Relaxed point defects in KGaSe2 (I4/mcm)

Each is one defect in a periodic cell, named by the atoms that it adds and removes. Nearby atoms may have rearranged, and its site needn't be the most stable one. Unless it was free, the lattice is the bulk crystal's, which may come from another functional.

One K vacancy (Ga32K31Se64, charge -1), relaxed in r2SCAN+rVV10:
127
Lattice="0 15.9005 0 -15.9005 0 0 -7.9502 7.9502 12.9434" pbc="T T T"
Se -13.157 1.326 0.015
Se -1.322 2.746 0.024
Se -1.288 10.62 0.002
Se -14.58 13.157 0.017
Se -2.744 14.576 0.019
Ga -15.898 3.987 1.622
K -11.912 3.993 1.618
Ga -7.949 3.985 1.617
K -3.991 3.991 1.617
K -15.897 7.948 1.62
K -7.947 7.948 1.617
Ga -11.92 7.95 1.619
Ga -3.985 7.951 1.618
Ga -15.901 11.919 1.621
K -11.915 11.915 1.619
Ga -7.95 11.92 1.619
K -3.994 11.912 1.619
Ga -11.92 15.902 1.617
K -7.949 15.898 1.617
Ga -3.988 15.9 1.617
Se -14.575 2.742 3.218
Se -6.669 2.698 3.241
Se -17.188 5.282 3.242
Se -9.231 5.272 3.242
Se -13.202 6.669 3.246
Se -5.271 6.669 3.246
Se -10.629 9.232 3.241
Se -2.698 9.231 3.24
Se -14.614 10.619 3.241
Se -6.669 10.628 3.242
Se -17.226 13.159 3.22
Se -9.233 13.203 3.243
Se -13.159 14.581 3.219
Se -5.281 14.613 3.242
Se -10.621 17.189 3.236
Se -2.743 17.223 3.211
K -15.903 15.903 4.365
Ga -15.869 3.993 4.835
Ga -15.934 11.905 4.836
Ga -11.909 15.877 4.836
Ga -3.989 15.929 4.835
K -11.913 3.971 4.856
Ga -7.949 3.983 4.865
K -3.97 3.983 4.856
Ga -11.913 7.947 4.869
K -15.903 7.953 4.858
K -7.951 7.951 4.906
Ga -3.983 7.954 4.868
K -11.928 11.915 4.857
Ga -7.954 11.913 4.866
K -3.983 11.925 4.854
K -7.953 15.903 4.857
Se -14.631 13.212 6.429
Se -18.591 14.628 6.438
Se -13.211 17.174 6.439
Se -17.169 18.59 6.435
Se -14.597 5.275 6.475
Se -6.668 5.273 6.487
Se -18.595 6.666 6.484
Se -10.629 6.666 6.494
Se -13.205 9.233 6.484
Se -5.27 9.234 6.493
Se -17.202 10.625 6.482
Se -9.232 10.627 6.494
Se -6.662 13.204 6.478
Se -10.63 14.606 6.478
Se -5.271 17.197 6.476
Se -9.238 18.596 6.483
K -15.898 15.899 7.932
Ga -19.881 7.947 8.113
K -15.897 7.947 8.089
Ga -11.922 7.949 8.114
K -19.88 11.93 8.089
Ga -15.895 11.932 8.066
K -11.928 11.925 8.089
Ga -7.947 11.923 8.11
Ga -19.871 15.895 8.07
Ga -11.934 15.904 8.072
K -7.947 15.898 8.089
K -19.876 19.879 8.089
Ga -15.9 19.871 8.067
K -11.924 19.874 8.091
Ga -7.951 19.881 8.108
K -7.948 7.949 8.25
Se -13.227 6.647 9.705
Se -10.64 9.217 9.746
Se -18.574 9.253 9.698
Se -14.615 10.645 9.695
Se -6.68 10.644 9.743
Se -17.183 13.221 9.686
Se -9.247 13.224 9.704
Se -21.154 14.612 9.701
Se -13.224 14.618 9.693
Se -18.577 17.183 9.686
Se -10.646 17.19 9.696
Se -14.617 18.58 9.688
Se -6.653 18.578 9.703
Se -17.185 21.156 9.694
Se -9.222 21.158 9.74
Se -21.16 6.682 9.751
Ga -11.946 7.92 11.346
Ga -19.852 7.983 11.344
K -15.904 7.953 11.322
K -19.874 11.935 11.325
Ga -15.904 11.933 11.31
K -11.932 11.92 11.324
Ga -7.979 11.944 11.346
Ga -19.865 15.904 11.313
K -15.903 15.903 11.272
Ga -11.932 15.899 11.313
K -7.953 15.904 11.323
K -19.865 19.878 11.324
Ga -15.9 19.866 11.311
K -11.922 19.863 11.327
Ga -7.926 19.855 11.344
K -7.952 7.952 11.823
Se -13.234 9.239 12.939
Se -17.181 10.649 12.939
Se -22.563 13.233 12.94
Se -14.619 13.221 12.932
Se -18.579 14.62 12.938
Se -10.648 14.62 12.938
Se -21.153 17.182 12.937
Se -13.223 17.182 12.936
Se -17.183 18.58 12.939
Se -14.621 21.153 12.935
Se -18.569 22.564 12.941
